Relaxed structures from a DFT study of an adlayer of CH2CHCH2 on Si-terminated MnP-type RhSi(011) (axes b < a < c)

They can include metastable forms and reference structures, such as a clean host or a free molecule. Learned potentials proposed many of the starting structures, and made any amorphous part.

A slab (C18H30Rh48Si48), relaxed in rev-vdW-DF2 with the first 48 atoms held:
144
Lattice="13.2151 0 0 -5.5688 11.9845 0 0 0 25" pbc="T T F"
Si 12.645 1.027 6
Si 5.431 1.414 6
Si 7.949 4.023 6
Si 0.735 4.41 6
Si 3.253 7.019 6
Si 9.255 7.406 6
Si -1.443 10.016 6
Si 4.559 10.403 6
Rh 10.353 0.718 6.726
Rh 1.421 2.201 6.726
Rh 5.657 3.714 6.726
Rh 9.94 5.197 6.726
Rh 0.961 6.71 6.726
Rh 5.244 8.194 6.726
Rh -3.735 9.707 6.726
Rh 0.548 11.19 6.726
Rh 3.475 0.243 6.992
Rh 7.711 1.756 6.992
Rh -1.221 3.239 6.992
Rh 3.015 4.752 6.992
Rh 7.298 6.235 6.992
Rh -1.681 7.748 6.992
Rh 2.602 9.231 6.992
Rh 6.838 10.744 6.992
Si 3.701 2.543 7.718
Si 9.702 2.93 7.718
Si -0.995 5.539 7.718
Si 5.006 5.926 7.718
Si 7.524 8.535 7.718
Si 0.31 8.922 7.718
Si 2.828 11.531 7.718
Si -4.386 11.918 7.718
Si 0.161 2.173 8.795
Si 6.162 2.559 8.795
Si 8.68 5.169 8.795
Si 1.466 5.556 8.795
Si 3.984 8.165 8.795
Si -3.23 8.552 8.795
Si -0.712 11.161 8.795
Si 5.289 11.548 8.795
Rh 6.848 0.35 9.521
Rh 11.084 1.863 9.521
Rh 2.152 3.346 9.521
Rh 6.388 4.859 9.521
Rh -2.544 6.343 9.521
Rh 1.692 7.856 9.521
Rh 5.975 9.339 9.521
Rh -3.004 10.852 9.521
Rh 4.243 1.414 9.748
Rh 8.448 2.958 9.736
Rh -0.471 4.393 9.719
Rh 8.058 7.384 9.708
Rh -0.947 8.923 9.712
Rh 7.568 11.927 9.718
Rh 3.766 5.954 9.784
Rh 3.369 10.405 9.757
Si 8.254 9.706 10.441
Si 9.102 0.741 10.452
Si 1.914 1.067 10.513
Si 4.447 3.706 10.506
Si 10.433 4.098 10.515
Si -0.274 6.713 10.455
Si 5.773 7.078 10.496
Si 1.016 10.078 10.556
Si 0.881 3.389 11.626
Si 5.653 0.335 11.689
Si 11.669 0.807 11.69
Si 6.935 3.77 11.683
Si 9.488 6.37 11.674
Si 2.278 6.753 11.691
Si 4.79 9.341 11.674
Si -2.371 9.779 11.679
Rh 3.29 0.126 12.225
Rh 7.723 1.524 12.186
Rh -1.43 3.169 12.208
Rh 3.016 4.506 12.234
Rh 7.107 6.15 12.193
Rh -1.651 7.551 12.183
Rh 2.414 9.12 12.186
Rh 6.862 10.54 12.16
Rh 0.333 5.564 12.399
Rh 8.865 8.563 12.379
Rh 4.162 11.508 12.406
Rh 5.021 2.491 12.536
Rh 0.663 1.113 12.628
Rh 9.153 4.15 12.571
Rh 4.484 7.096 12.57
Rh -0.159 10.126 12.733
Si 2.699 2.307 12.95
Si 9.89 1.953 13.225
Si 6.641 8.327 13.207
Si -4.144 10.834 13.247
Si 5.22 4.916 13.258
Si -1.879 5.327 13.253
Si 0.534 7.841 13.263
Si 1.919 11.293 13.264
H 6.776 2.6 14.605
H 8.987 6.407 14.588
H 3.311 8.753 14.633
H 5.298 0.655 14.72
C 3.676 7.728 14.718
H -2.133 9.232 14.65
C 4.112 11.812 14.665
C 4.891 1.661 14.834
C 5.704 2.773 14.752
H 7.519 4.552 14.786
C -1.323 9.949 14.809
H 6.809 11.897 14.827
C 0.495 1.58 14.94
H -0.292 2.336 14.903
C 8.574 4.363 14.926
C 9.417 5.444 14.889
H 2.931 6.947 14.868
H 4.86 11.036 14.866
C 0.2 0.229 14.95
C 10.083 1.23 14.996
C 4.992 7.468 15.036
H -1.611 10.98 14.998
C 2.699 11.432 15.034
C 5.262 4.169 15.063
C -2.352 5.428 15.133
C 6.111 8.436 15.065
C -0.056 9.529 15.14
C -4.369 11.128 15.149
C 0.394 8.102 15.168
H 11.12 1.331 15.34
H 3.899 1.736 15.287
H 1.454 1.923 15.34
H 5.803 9.459 15.324
H 8.874 3.44 15.416
H 4.216 4.181 15.416
H 5.238 6.459 15.358
H 0.639 10.277 15.521
H -1.979 6.344 15.606
H -0.365 7.429 15.589
H 2.669 10.461 15.551
H 7.777 0.205 15.67
H -1.996 4.529 15.656
H 1.326 7.977 15.73
H 6.928 8.118 15.729
H 8.437 10.255 15.675
H -3.459 11.482 15.652
H 9.424 1.681 15.754
H 5.897 4.65 15.823

A slab (C21H35Rh48Si48), relaxed in rev-vdW-DF2 with the first 48 atoms held:
152
Lattice="13.2151 0 0 -5.5688 11.9845 0 0 0 25" pbc="T T F"
Si 12.645 1.027 6
Si 5.431 1.414 6
Si 7.949 4.023 6
Si 0.735 4.41 6
Si 3.253 7.019 6
Si 9.255 7.406 6
Si -1.443 10.016 6
Si 4.559 10.403 6
Rh 10.353 0.718 6.726
Rh 1.421 2.201 6.726
Rh 5.657 3.714 6.726
Rh 9.94 5.197 6.726
Rh 0.961 6.71 6.726
Rh 5.244 8.194 6.726
Rh -3.735 9.707 6.726
Rh 0.548 11.19 6.726
Rh 3.475 0.243 6.992
Rh 7.711 1.756 6.992
Rh -1.221 3.239 6.992
Rh 3.015 4.752 6.992
Rh 7.298 6.235 6.992
Rh -1.681 7.748 6.992
Rh 2.602 9.231 6.992
Rh 6.838 10.744 6.992
Si 3.701 2.543 7.718
Si 9.702 2.93 7.718
Si -0.995 5.539 7.718
Si 5.006 5.926 7.718
Si 7.524 8.535 7.718
Si 0.31 8.922 7.718
Si 2.828 11.531 7.718
Si -4.386 11.918 7.718
Si 0.161 2.173 8.795
Si 6.162 2.559 8.795
Si 8.68 5.169 8.795
Si 1.466 5.556 8.795
Si 3.984 8.165 8.795
Si -3.23 8.552 8.795
Si -0.712 11.161 8.795
Si 5.289 11.548 8.795
Rh 6.848 0.35 9.521
Rh 11.084 1.863 9.521
Rh 2.152 3.346 9.521
Rh 6.388 4.859 9.521
Rh -2.544 6.343 9.521
Rh 1.692 7.856 9.521
Rh 5.975 9.339 9.521
Rh -3.004 10.852 9.521
Rh 4.246 1.411 9.743
Rh 3.743 5.938 9.703
Rh 8.042 7.375 9.747
Rh -0.954 8.923 9.715
Rh 3.366 10.382 9.707
Rh 7.564 11.928 9.71
Rh 8.454 2.954 9.755
Rh -0.437 4.423 9.76
Si 4.402 3.735 10.442
Si 9.108 0.727 10.463
Si 1.917 1.089 10.494
Si 10.487 4.072 10.487
Si -0.253 6.714 10.52
Si 5.76 7.07 10.502
Si 8.234 9.717 10.458
Si 1.08 10.061 10.458
Si 9.48 6.384 11.638
Si 5.658 0.369 11.716
Si 11.638 0.817 11.702
Si 0.918 3.399 11.724
Si 6.912 3.758 11.675
Si 2.241 6.798 11.697
Si 4.787 9.393 11.694
Si -2.465 9.77 11.714
Rh 3.296 0.133 12.155
Rh 7.7 1.529 12.21
Rh -1.421 3.166 12.222
Rh 2.997 4.543 12.15
Rh -1.69 7.55 12.19
Rh 2.44 9.149 12.178
Rh 6.854 10.582 12.18
Rh 4.967 2.52 12.404
Rh 7.184 6.095 12.376
Rh 4.52 7.114 12.447
Rh 8.797 8.566 12.387
Rh -0.206 10.11 12.396
Rh 4.119 11.562 12.381
Rh 0.678 1.131 12.495
Rh 9.121 4.087 12.476
Rh 0.307 5.569 12.607
Si 2.712 2.26 13.223
Si 5.156 4.901 13.215
Si -2.004 5.319 13.223
Si 0.501 8.001 13.239
Si 9.914 1.867 13.283
Si 6.5 8.373 13.253
Si -4.173 10.886 13.281
Si 1.848 11.257 13.291
C 8.036 6.055 14.42
C 8.979 4.95 14.518
H 2.403 5.426 14.61
H 8.513 7.024 14.622
C 4.834 2.787 14.671
C 1.355 5.124 14.684
H 5.58 1.99 14.765
H 1.16 4.064 14.84
H 8.551 4.008 14.899
C 3.434 2.39 15.016
C 5.295 4.16 14.998
C 10.38 5.281 14.954
H 7.12 5.931 15.003
C 0.377 6.046 15.01
C 0.586 7.521 15.102
H 3.535 8.341 15.146
H -1.915 9.719 15.073
C 10.316 1.601 15.175
C 6.261 8.684 15.152
H 5.78 9.679 15.157
C -3.833 10.784 15.185
C 1.841 11.107 15.226
H 6.205 11.94 15.23
C 11.679 1.042 15.349
H 6.345 4.17 15.327
H -0.574 5.66 15.375
H -3.399 11.768 15.431
H 3.41 1.384 15.462
H 10.83 4.465 15.54
H -2.773 6.223 15.519
H 1.372 10.138 15.459
H 2.917 11.015 15.474
H 9.551 0.924 15.58
C -0.421 1.765 15.551
H 1.542 7.79 15.567
H -0.232 8.018 15.644
H 7.254 8.794 15.61
C -2.884 9.712 15.592
H 0.555 1.296 15.674
H 10.216 2.575 15.679
H -0.465 2.853 15.654
H 2.927 3.109 15.678
H 4.666 4.687 15.732
H -4.792 10.698 15.724
C 4.084 7.615 15.753
C 5.419 7.684 15.859
C 6.773 0.212 16.009
H 7.267 1.192 15.967
H 3.507 6.851 16.277
H 5.939 6.942 16.476
C -3.117 8.776 16.521
C 5.66 0.08 16.743
H -2.361 8.034 16.785
H -0.431 11.108 16.823
H -4.059 8.734 17.074
H 5.237 0.923 17.292

A slab (C21H35Rh48Si48), relaxed in rev-vdW-DF2 with the first 48 atoms held:
152
Lattice="13.2151 0 0 -5.5688 11.9845 0 0 0 25" pbc="T T F"
Si 12.645 1.027 6
Si 5.431 1.414 6
Si 7.949 4.023 6
Si 0.735 4.41 6
Si 3.253 7.019 6
Si 9.255 7.406 6
Si -1.443 10.016 6
Si 4.559 10.403 6
Rh 10.353 0.718 6.726
Rh 1.421 2.201 6.726
Rh 5.657 3.714 6.726
Rh 9.94 5.197 6.726
Rh 0.961 6.71 6.726
Rh 5.244 8.194 6.726
Rh -3.735 9.707 6.726
Rh 0.548 11.19 6.726
Rh 3.475 0.243 6.992
Rh 7.711 1.756 6.992
Rh -1.221 3.239 6.992
Rh 3.015 4.752 6.992
Rh 7.298 6.235 6.992
Rh -1.681 7.748 6.992
Rh 2.602 9.231 6.992
Rh 6.838 10.744 6.992
Si 3.701 2.543 7.718
Si 9.702 2.93 7.718
Si -0.995 5.539 7.718
Si 5.006 5.926 7.718
Si 7.524 8.535 7.718
Si 0.31 8.922 7.718
Si 2.828 11.531 7.718
Si -4.386 11.918 7.718
Si 0.161 2.173 8.795
Si 6.162 2.559 8.795
Si 8.68 5.169 8.795
Si 1.466 5.556 8.795
Si 3.984 8.165 8.795
Si -3.23 8.552 8.795
Si -0.712 11.161 8.795
Si 5.289 11.548 8.795
Rh 6.848 0.35 9.521
Rh 11.084 1.863 9.521
Rh 2.152 3.346 9.521
Rh 6.388 4.859 9.521
Rh -2.544 6.343 9.521
Rh 1.692 7.856 9.521
Rh 5.975 9.339 9.521
Rh -3.004 10.852 9.521
Rh 4.247 1.408 9.739
Rh -0.446 4.415 9.747
Rh 3.742 5.937 9.694
Rh -0.955 8.919 9.727
Rh 3.364 10.381 9.707
Rh 7.562 11.927 9.706
Rh 8.454 2.958 9.757
Rh 8.046 7.376 9.751
Si 4.409 3.73 10.437
Si 9.106 0.73 10.464
Si 1.929 1.088 10.475
Si 10.487 4.073 10.499
Si -0.26 6.704 10.549
Si 5.766 7.068 10.495
Si 8.237 9.716 10.46
Si 1.076 10.062 10.463
Si 9.492 6.395 11.648
Si 5.654 0.373 11.724
Si 11.623 0.832 11.709
Si 0.919 3.419 11.717
Si 6.907 3.77 11.685
Si 2.225 6.791 11.678
Si 4.775 9.399 11.683
Si -2.467 9.776 11.726
Rh 2.998 4.544 12.128
Rh 3.29 0.142 12.161
Rh 7.696 1.538 12.209
Rh -1.419 3.177 12.24
Rh -1.681 7.564 12.248
Rh 2.439 9.15 12.176
Rh 6.841 10.592 12.165
Rh 0.674 1.137 12.444
Rh 4.96 2.528 12.409
Rh 7.18 6.106 12.388
Rh 4.508 7.112 12.42
Rh 8.786 8.575 12.401
Rh -0.205 10.112 12.408
Rh 4.113 11.57 12.386
Rh 9.117 4.1 12.486
Rh 0.316 5.568 12.626
Si 2.687 2.294 13.219
Si 5.135 4.909 13.219
Si 9.907 1.885 13.303
Si -1.992 5.328 13.261
Si 0.533 8.006 13.274
Si 6.467 8.387 13.25
Si -4.191 10.906 13.274
Si 1.843 11.264 13.294
C 8.017 6.098 14.438
C 8.944 4.979 14.524
H 2.344 5.878 14.538
H 8.514 7.061 14.628
C 4.782 2.818 14.697
H 5.51 2.003 14.768
H 0.86 3.911 14.819
C 1.284 6.032 14.771
H 8.496 4.039 14.885
C 0.465 4.923 14.902
H 12.041 0.334 14.955
C 3.374 2.451 15.025
C 5.272 4.179 15.01
C 10.352 5.264 14.972
H 7.103 5.999 15.033
H 3.926 8.57 15.049
C 0.865 7.433 15.084
C 6.117 8.719 15.128
C 10.253 1.589 15.193
H 6.115 9.822 15.191
H -1.83 10.148 15.168
C -3.925 10.819 15.189
C 1.794 11.135 15.228
H 6.326 4.175 15.325
H -0.479 5.021 15.435
H 9.595 0.753 15.48
C 11.673 1.234 15.466
H 3.319 1.459 15.502
H 10.766 4.407 15.525
H 1.235 10.217 15.471
H 2.854 10.946 15.494
H -3.704 11.861 15.483
H 2.856 3.203 15.64
H -2.771 6.181 15.575
H 1.647 8.011 15.596
C 4.805 8.173 15.576
C -2.815 9.915 15.594
H 4.659 4.735 15.734
H -0.071 7.466 15.664
H -4.873 10.527 15.668
H 9.943 2.47 15.779
H 6.947 8.351 15.752
H 7.358 1.255 15.885
C 6.823 0.303 15.995
C -0.697 1.916 16.249
H 0.335 1.589 16.393
C -2.938 8.854 16.402
C 4.628 7.258 16.537
H -2.078 8.232 16.658
C 5.747 0.254 16.791
H -1.009 2.816 16.787
H 3.632 6.9 16.809
H -3.896 8.584 16.856
H -0.383 11.312 16.939
H 5.472 6.846 17.098
H 5.393 1.138 17.326

A slab (C21H35Rh48Si48), relaxed in rev-vdW-DF2 with the first 48 atoms held:
152
Lattice="13.2151 0 0 -5.5688 11.9845 0 0 0 25" pbc="T T F"
Si 12.645 1.027 6
Si 5.431 1.414 6
Si 7.949 4.023 6
Si 0.735 4.41 6
Si 3.253 7.019 6
Si 9.255 7.406 6
Si -1.443 10.016 6
Si 4.559 10.403 6
Rh 10.353 0.718 6.726
Rh 1.421 2.201 6.726
Rh 5.657 3.714 6.726
Rh 9.94 5.197 6.726
Rh 0.961 6.71 6.726
Rh 5.244 8.194 6.726
Rh -3.735 9.707 6.726
Rh 0.548 11.19 6.726
Rh 3.475 0.243 6.992
Rh 7.711 1.756 6.992
Rh -1.221 3.239 6.992
Rh 3.015 4.752 6.992
Rh 7.298 6.235 6.992
Rh -1.681 7.748 6.992
Rh 2.602 9.231 6.992
Rh 6.838 10.744 6.992
Si 3.701 2.543 7.718
Si 9.702 2.93 7.718
Si -0.995 5.539 7.718
Si 5.006 5.926 7.718
Si 7.524 8.535 7.718
Si 0.31 8.922 7.718
Si 2.828 11.531 7.718
Si -4.386 11.918 7.718
Si 0.161 2.173 8.795
Si 6.162 2.559 8.795
Si 8.68 5.169 8.795
Si 1.466 5.556 8.795
Si 3.984 8.165 8.795
Si -3.23 8.552 8.795
Si -0.712 11.161 8.795
Si 5.289 11.548 8.795
Rh 6.848 0.35 9.521
Rh 11.084 1.863 9.521
Rh 2.152 3.346 9.521
Rh 6.388 4.859 9.521
Rh -2.544 6.343 9.521
Rh 1.692 7.856 9.521
Rh 5.975 9.339 9.521
Rh -3.004 10.852 9.521
Rh 4.242 1.406 9.742
Rh -0.446 4.415 9.742
Rh 3.742 5.937 9.696
Rh 8.047 7.377 9.748
Rh -0.953 8.918 9.729
Rh 3.366 10.383 9.707
Rh 7.565 11.93 9.714
Rh 8.455 2.959 9.755
Si 4.407 3.728 10.434
Si 9.108 0.73 10.457
Si 1.909 1.093 10.517
Si 10.487 4.078 10.49
Si 5.766 7.069 10.492
Si 8.234 9.719 10.465
Si 1.077 10.061 10.461
Si -0.257 6.7 10.553
Si 9.498 6.396 11.645
Si 5.651 0.371 11.72
Si 11.647 0.83 11.697
Si 0.922 3.404 11.721
Si 6.908 3.771 11.683
Si 2.23 6.789 11.675
Si 4.791 9.401 11.685
Si -2.457 9.773 11.706
Rh 3.001 4.541 12.131
Rh 3.293 0.143 12.172
Rh 7.695 1.537 12.2
Rh -1.419 3.188 12.23
Rh 2.449 9.152 12.17
Rh 6.859 10.589 12.189
Rh -1.672 7.564 12.251
Rh 4.966 2.528 12.406
Rh 7.181 6.107 12.383
Rh 4.512 7.113 12.419
Rh 8.795 8.569 12.395
Rh -0.198 10.111 12.409
Rh 4.125 11.573 12.378
Rh 0.674 1.13 12.541
Rh 9.118 4.106 12.479
Rh 0.324 5.568 12.636
Si 2.708 2.303 13.232
Si 5.138 4.911 13.216
Si 6.476 8.38 13.249
Si 9.892 1.886 13.253
Si -1.991 5.335 13.263
Si 0.545 8.009 13.267
Si -4.139 10.872 13.297
Si 1.853 11.263 13.285
C 8.007 6.105 14.431
C 8.937 4.989 14.516
H 2.374 5.901 14.529
H 8.503 7.067 14.623
C 4.801 2.819 14.701
H 5.533 2.008 14.768
H 0.91 3.944 14.84
C 1.317 6.057 14.771
H 8.494 4.049 14.881
C 0.499 4.951 14.916
C 3.396 2.448 15.04
C 5.284 4.184 15.007
C 10.341 5.289 14.972
H 7.094 6.005 15.029
H -1.686 9.898 15.024
C 10.374 1.633 15.131
C 0.901 7.459 15.078
H 3.946 8.553 15.061
C 6.135 8.715 15.13
H -1.119 2.984 15.235
H 6.125 9.819 15.182
C -3.745 10.67 15.187
C 1.864 11.154 15.22
C -0.408 1.017 15.317
C 11.816 1.93 15.252
H 6.339 4.185 15.319
H 10.133 0.603 15.428
H 7.016 11.936 15.365
H 0.629 1.325 15.453
H 3.347 1.453 15.51
H -0.439 5.06 15.46
H -2.795 6.23 15.539
C -2.65 9.721 15.523
H 1.333 10.229 15.492
H 2.936 10.998 15.452
H -3.461 11.683 15.52
H 10.737 4.463 15.58
H 1.69 8.044 15.57
C 4.829 8.165 15.588
H 9.759 2.326 15.732
H 2.885 3.196 15.666
H 4.672 4.738 15.733
H -0.024 7.495 15.674
H -4.667 10.39 15.722
H 6.971 8.358 15.752
H 7.427 1.275 15.867
C 6.892 0.323 15.983
C -2.76 8.707 16.391
C 4.659 7.255 16.556
H -1.912 8.063 16.629
C 5.814 0.276 16.777
H 3.667 6.894 16.833
H -3.696 8.504 16.919
H -0.314 11.333 16.925
H 5.507 6.851 17.116
H 5.457 1.16 17.308

A slab (C21H35Rh48Si48), relaxed in rev-vdW-DF2 with the first 48 atoms held:
152
Lattice="13.2151 0 0 -5.5688 11.9845 0 0 0 25" pbc="T T F"
Si 12.645 1.027 6
Si 5.431 1.414 6
Si 7.949 4.023 6
Si 0.735 4.41 6
Si 3.253 7.019 6
Si 9.255 7.406 6
Si -1.443 10.016 6
Si 4.559 10.403 6
Rh 10.353 0.718 6.726
Rh 1.421 2.201 6.726
Rh 5.657 3.714 6.726
Rh 9.94 5.197 6.726
Rh 0.961 6.71 6.726
Rh 5.244 8.194 6.726
Rh -3.735 9.707 6.726
Rh 0.548 11.19 6.726
Rh 3.475 0.243 6.992
Rh 7.711 1.756 6.992
Rh -1.221 3.239 6.992
Rh 3.015 4.752 6.992
Rh 7.298 6.235 6.992
Rh -1.681 7.748 6.992
Rh 2.602 9.231 6.992
Rh 6.838 10.744 6.992
Si 3.701 2.543 7.718
Si 9.702 2.93 7.718
Si -0.995 5.539 7.718
Si 5.006 5.926 7.718
Si 7.524 8.535 7.718
Si 0.31 8.922 7.718
Si 2.828 11.531 7.718
Si -4.386 11.918 7.718
Si 0.161 2.173 8.795
Si 6.162 2.559 8.795
Si 8.68 5.169 8.795
Si 1.466 5.556 8.795
Si 3.984 8.165 8.795
Si -3.23 8.552 8.795
Si -0.712 11.161 8.795
Si 5.289 11.548 8.795
Rh 6.848 0.35 9.521
Rh 11.084 1.863 9.521
Rh 2.152 3.346 9.521
Rh 6.388 4.859 9.521
Rh -2.544 6.343 9.521
Rh 1.692 7.856 9.521
Rh 5.975 9.339 9.521
Rh -3.004 10.852 9.521
Rh 4.243 1.41 9.744
Rh 3.742 5.937 9.704
Rh 8.045 7.376 9.747
Rh -0.953 8.92 9.721
Rh 3.368 10.386 9.707
Rh 7.566 11.929 9.713
Rh 8.454 2.956 9.755
Rh -0.438 4.421 9.752
Si 4.401 3.732 10.443
Si 9.108 0.729 10.463
Si 1.907 1.091 10.517
Si 10.486 4.077 10.481
Si -0.256 6.709 10.529
Si 5.766 7.07 10.494
Si 8.234 9.718 10.464
Si 1.078 10.063 10.458
Si 9.486 6.391 11.639
Si 5.657 0.366 11.717
Si 11.654 0.822 11.694
Si 0.922 3.387 11.722
Si 6.909 3.765 11.678
Si 2.24 6.792 11.694
Si 4.798 9.402 11.69
Si -2.455 9.764 11.704
Rh 3.299 0.13 12.16
Rh 7.699 1.532 12.209
Rh -1.42 3.179 12.215
Rh 2.997 4.539 12.155
Rh -1.678 7.552 12.215
Rh 2.456 9.155 12.165
Rh 6.865 10.586 12.192
Rh 4.971 2.521 12.403
Rh 7.182 6.1 12.383
Rh 4.517 7.112 12.426
Rh 8.797 8.564 12.392
Rh -0.195 10.105 12.408
Rh 4.132 11.573 12.384
Rh 9.119 4.096 12.472
Rh 0.68 1.12 12.553
Rh 0.307 5.565 12.61
Si 2.724 2.261 13.231
Si 5.152 4.906 13.214
Si -2.01 5.324 13.231
Si 0.538 7.997 13.241
Si 9.908 1.884 13.257
Si 6.485 8.379 13.253
Si -4.131 10.862 13.3
Si 1.858 11.257 13.287
C 8.018 6.08 14.427
C 8.953 4.966 14.515
H 8.513 7.044 14.615
C 4.842 2.79 14.681
C 1.275 5.021 14.726
H 2.354 5.181 14.657
H 5.603 2.008 14.769
H 0.941 3.994 14.877
H 8.517 4.028 14.893
C 3.45 2.37 15.025
C 5.279 4.172 15.001
C 10.357 5.286 14.96
H 7.109 5.98 15.03
C 0.439 6.078 15.026
H -1.658 9.924 15.005
C 10.436 1.661 15.129
C 0.862 7.505 15.077
H 3.972 8.601 15.101
C 6.163 8.708 15.137
C 11.879 1.967 15.224
H -1.056 3.024 15.179
H 6.176 9.811 15.2
C -3.731 10.647 15.188
C 1.905 11.138 15.221
C -0.343 1.055 15.308
H 6.323 4.202 15.345
H 1.934 7.62 15.296
H 10.208 0.634 15.448
H 0.695 1.366 15.436
H 3.437 1.351 15.447
H -0.573 5.86 15.37
H 2.984 11.001 15.429
H 7.079 11.976 15.394
H -2.795 6.237 15.511
C -2.615 9.717 15.506
H 1.398 10.201 15.502
H -3.468 11.662 15.533
H 10.78 4.478 15.576
C 4.852 8.177 15.602
H 9.829 2.359 15.731
H 2.934 3.069 15.701
H 4.636 4.702 15.719
H 6.998 8.328 15.749
H -4.646 10.341 15.72
H 0.272 8.102 15.786
H 7.463 1.254 15.877
C 6.932 0.3 15.994
C -2.696 8.686 16.357
C 4.677 7.246 16.548
H -1.834 8.053 16.575
C 5.859 0.248 16.794
H 3.681 6.9 16.834
H -3.624 8.454 16.888
H -0.267 11.303 16.943
H 5.524 6.807 17.083
H 5.502 1.13 17.328

A slab (C24H40Rh48Si48), relaxed in rev-vdW-DF2 with the first 48 atoms held:
160
Lattice="13.2151 0 0 -5.5688 11.9845 0 0 0 25" pbc="T T F"
Si 12.645 1.027 6
Si 5.431 1.414 6
Si 7.949 4.023 6
Si 0.735 4.41 6
Si 3.253 7.019 6
Si 9.255 7.406 6
Si -1.443 10.016 6
Si 4.559 10.403 6
Rh 10.353 0.718 6.726
Rh 1.421 2.201 6.726
Rh 5.657 3.714 6.726
Rh 9.94 5.197 6.726
Rh 0.961 6.71 6.726
Rh 5.244 8.194 6.726
Rh -3.735 9.707 6.726
Rh 0.548 11.19 6.726
Rh 3.475 0.243 6.992
Rh 7.711 1.756 6.992
Rh -1.221 3.239 6.992
Rh 3.015 4.752 6.992
Rh 7.298 6.235 6.992
Rh -1.681 7.748 6.992
Rh 2.602 9.231 6.992
Rh 6.838 10.744 6.992
Si 3.701 2.543 7.718
Si 9.702 2.93 7.718
Si -0.995 5.539 7.718
Si 5.006 5.926 7.718
Si 7.524 8.535 7.718
Si 0.31 8.922 7.718
Si 2.828 11.531 7.718
Si -4.386 11.918 7.718
Si 0.161 2.173 8.795
Si 6.162 2.559 8.795
Si 8.68 5.169 8.795
Si 1.466 5.556 8.795
Si 3.984 8.165 8.795
Si -3.23 8.552 8.795
Si -0.712 11.161 8.795
Si 5.289 11.548 8.795
Rh 6.848 0.35 9.521
Rh 11.084 1.863 9.521
Rh 2.152 3.346 9.521
Rh 6.388 4.859 9.521
Rh -2.544 6.343 9.521
Rh 1.692 7.856 9.521
Rh 5.975 9.339 9.521
Rh -3.004 10.852 9.521
Rh 4.244 1.396 9.711
Rh 8.433 2.939 9.71
Rh -0.452 4.392 9.711
Rh 3.737 5.936 9.71
Rh 8.068 7.388 9.711
Rh -0.959 8.932 9.71
Rh 3.372 10.384 9.711
Rh 7.56 11.928 9.71
Si 9.112 0.727 10.467
Si 1.952 1.079 10.467
Si 4.416 3.723 10.467
Si 10.471 4.076 10.467
Si -0.28 6.72 10.467
Si 5.775 7.072 10.467
Si 8.239 9.716 10.467
Si 1.079 10.068 10.467
Si 5.679 0.431 11.739
Si 11.646 0.839 11.741
Si 0.983 3.427 11.739
Si 6.95 3.835 11.741
Si 9.502 6.423 11.739
Si 2.255 6.831 11.741
Si 4.806 9.419 11.739
Si -2.441 9.827 11.74
Rh 3.327 0.19 12.187
Rh 7.723 1.6 12.185
Rh -1.369 3.186 12.187
Rh 3.027 4.596 12.185
Rh 7.15 6.182 12.187
Rh -1.669 7.593 12.185
Rh 2.454 9.178 12.187
Rh 6.85 10.589 12.185
Rh 0.705 1.152 12.412
Rh 5.004 2.624 12.413
Rh 9.224 4.148 12.411
Rh 0.309 5.62 12.413
Rh 4.528 7.144 12.411
Rh 8.828 8.617 12.413
Rh -0.168 10.14 12.412
Rh 4.132 11.613 12.414
Si 9.89 1.951 13.298
Si 2.73 2.305 13.297
Si 5.194 4.947 13.297
Si -1.966 5.301 13.297
Si 0.499 7.943 13.297
Si 6.554 8.297 13.297
Si -4.197 10.939 13.297
Si 1.857 11.293 13.297
C 10.036 2.081 15.212
C 2.771 2.505 15.211
C 5.34 5.077 15.212
C -1.926 5.5 15.212
C 0.645 8.072 15.212
C 6.594 8.496 15.211
C -4.051 11.069 15.212
C 1.897 11.492 15.211
H 0.178 0.849 15.257
H 4.934 2.027 15.283
H 8.695 3.845 15.255
H 0.237 5.021 15.285
H 4 6.841 15.256
H 8.757 8.017 15.285
H -0.695 9.836 15.257
H 4.06 11.016 15.283
H 7.515 0.602 15.358
H 11.007 2.585 15.368
H 2.82 3.599 15.358
H 6.312 5.58 15.367
H -1.875 6.594 15.359
H 1.616 8.575 15.368
H 6.646 9.59 15.359
H -3.08 11.572 15.367
H 10.095 1.095 15.697
H 1.846 2.149 15.689
H 5.399 4.09 15.696
H 10.364 5.146 15.689
H 0.704 7.085 15.696
H 5.668 8.143 15.688
H -3.992 10.083 15.696
H 0.972 11.137 15.688
C 3.978 1.842 15.794
C 8.921 2.904 15.777
C -0.72 4.835 15.795
C 4.226 5.899 15.778
C 7.8 7.831 15.795
C -0.468 8.894 15.779
C 3.104 10.829 15.794
C -5.164 11.891 15.779
C 8.177 2.582 16.843
C 3.482 5.578 16.843
C -1.212 8.573 16.845
C 7.306 11.57 16.844
C 3.985 1.038 16.865
C -0.714 4.029 16.864
C 7.805 7.025 16.864
C 3.111 10.023 16.863
H 12.076 0.241 17.194
H 4.911 0.588 17.229
H 7.377 3.238 17.192
H 0.211 3.578 17.228
H 2.682 6.234 17.193
H 8.73 6.574 17.228
H -2.011 9.229 17.196
H 4.037 9.574 17.226
H 3.068 0.809 17.415
H 8.347 1.659 17.403
H -1.631 3.8 17.414
H 3.652 4.654 17.403
H 6.887 6.797 17.413
H -1.041 7.65 17.405
H 2.195 9.793 17.414
H 7.476 10.646 17.404
